Relaxed point defects in CaAlCu2 (R-3m)

Each is one defect in a periodic cell, named by the atoms that it adds and removes. Nearby atoms may have rearranged, and its site needn't be the most stable one. Unless it was free, the lattice is the bulk crystal's, which may come from another functional.

One Ca vacancy (Al12Ca11Cu24), relaxed in r2SCAN:
47
Lattice="-5.3567 -3.0927 8.1832 0 6.1854 8.1832 -5.3567 3.0927 -8.1832" pbc="T T T"
Ca -5.357 3.093 -5.609
Al -2.678 1.546 -4.092
Cu -6.687 2.325 -1.953
Cu -4.026 2.325 -1.953
Cu -5.357 4.629 -1.953
Ca -5.357 0 0
Al -8.208 1.446 0.044
Al -2.505 1.446 0.044
Al -5.357 3.093 -0.002
Ca -2.678 4.639 0
Al -5.357 6.385 0.044
Cu -7.871 -0.034 2.014
Cu -2.842 -0.034 2.014
Cu -6.701 2.317 1.978
Cu -4.012 2.317 1.978
Cu -9.321 2.479 2.014
Cu -1.392 2.479 2.014
Cu -5.357 4.645 1.978
Cu -6.807 6.833 2.014
Cu -3.906 6.833 2.014
Ca -5.357 -0.075 3.534
Ca -8.1 4.676 3.534
Ca -2.614 4.676 3.534
Al -2.678 -1.546 4.092
Al -5.357 3.093 4.092
Al 0 3.093 4.092
Ca -8.1 1.509 4.649
Ca -2.614 1.509 4.649
Ca -5.357 6.26 4.649
Cu -6.807 -0.648 6.169
Cu -3.906 -0.648 6.169
Cu -5.357 1.54 6.205
Cu -9.321 3.707 6.169
Cu -1.392 3.707 6.169
Cu -6.701 3.869 6.205
Cu -4.012 3.869 6.205
Cu -7.871 6.219 6.169
Cu -2.842 6.219 6.169
Al -5.357 -0.2 8.139
Al -8.208 4.739 8.139
Al -2.505 4.739 8.139
Ca -2.678 1.546 8.183
Al -5.357 3.093 8.185
Cu -5.357 1.557 10.136
Cu -6.687 3.861 10.136
Cu -4.026 3.861 10.136
Ca -5.357 3.093 13.792

One Cu vacancy (Al12Ca12Cu23), relaxed in r2SCAN:
47
Lattice="-5.3567 -3.0927 8.1832 0 6.1854 8.1832 -5.3567 3.0927 -8.1832" pbc="T T T"
Ca -5.332 3.148 -4.807
Cu -6.69 2.306 -1.988
Cu -3.998 2.313 -1.997
Cu -5.334 4.625 -2.036
Ca -5.374 0.01 0.012
Al -2.658 1.522 0.038
Al -5.326 3.114 -0.038
Al -5.309 6.158 -0.012
Al -8.049 1.554 0.108
Cu -7.912 -0.08 1.977
Cu -2.653 -0.005 2.011
Cu -6.565 2.253 1.977
Cu -3.991 2.316 1.998
Cu -1.379 2.39 2.021
Cu -5.37 4.629 1.982
Cu -6.676 6.947 1.972
Cu -4.015 6.975 1.982
Ca -8.071 4.59 3.376
Ca -5.326 -0.018 3.493
Ca -2.705 4.654 3.478
Al -8.033 -1.544 4.088
Al -5.357 3.09 4.088
Al -8.018 7.722 4.098
Al -0.085 3.142 4.166
Ca -8.003 1.528 4.728
Ca -2.678 1.533 4.713
Ca -5.371 6.194 4.71
Cu -9.351 3.853 6.147
Cu -6.684 -0.779 6.211
Cu -5.346 1.539 6.211
Cu -6.68 3.852 6.186
Cu -4.031 3.864 6.189
Cu -1.366 3.881 6.223
Cu -8.02 6.187 6.195
Cu -2.684 6.198 6.189
Cu -3.987 -0.791 6.263
Ca -2.636 1.577 8.096
Al -8.038 4.602 8.145
Al -5.324 -0.019 8.219
Ca -7.994 1.522 8.191
Al -5.325 3.088 8.221
Al -2.711 4.658 8.178
Cu -5.438 1.546 10.204
Cu -6.68 3.845 10.181
Cu -4.001 3.846 10.195
Ca -5.345 3.099 12.896
Ca -5.362 3.041 16.279

One Al vacancy (Al11Ca12Cu24), relaxed in r2SCAN:
47
Lattice="-5.3567 -3.0927 8.1832 0 6.1854 8.1832 -5.3567 3.0927 -8.1832" pbc="T T T"
Ca -5.357 3.093 -8.157
Ca -5.357 3.093 -4.704
Cu -6.681 2.328 -1.964
Cu -4.033 2.328 -1.964
Cu -5.357 4.622 -1.964
Ca -5.357 0.184 -0.005
Al -8.106 1.505 0.037
Al -2.608 1.505 0.037
Ca -7.875 4.547 -0.005
Ca -2.838 4.547 -0.005
Al -5.357 6.267 0.037
Cu -8.038 -0.018 2
Cu -2.675 -0.018 2
Cu -9.391 2.326 2
Cu -6.679 2.329 1.98
Cu -4.034 2.329 1.98
Cu -1.322 2.326 2
Cu -5.357 4.62 1.98
Cu -6.71 6.97 2
Cu -4.004 6.97 2
Ca -5.357 -0.023 3.453
Ca -8.055 4.651 3.453
Ca -2.658 4.651 3.453
Al -5.357 3.093 4.068
Ca -8.029 1.55 4.717
Ca -2.685 1.55 4.717
Ca -5.357 6.178 4.717
Cu -6.706 -0.767 6.191
Cu -4.007 -0.767 6.191
Cu -5.357 1.545 6.161
Cu -9.375 3.854 6.191
Cu -6.697 3.867 6.161
Cu -4.016 3.867 6.161
Cu -1.339 3.854 6.191
Cu -8.025 6.192 6.191
Cu -2.688 6.192 6.191
Al -5.357 0.042 8.156
Al -5.357 3.093 8.179
Al -7.998 4.618 8.156
Al -2.715 4.618 8.156
Cu -5.357 1.559 10.175
Cu -6.685 3.859 10.175
Cu -4.029 3.859 10.175
Al -5.357 0.009 12.276
Al -8.027 4.635 12.276
Al -2.686 4.635 12.276
Ca -5.357 3.093 12.948
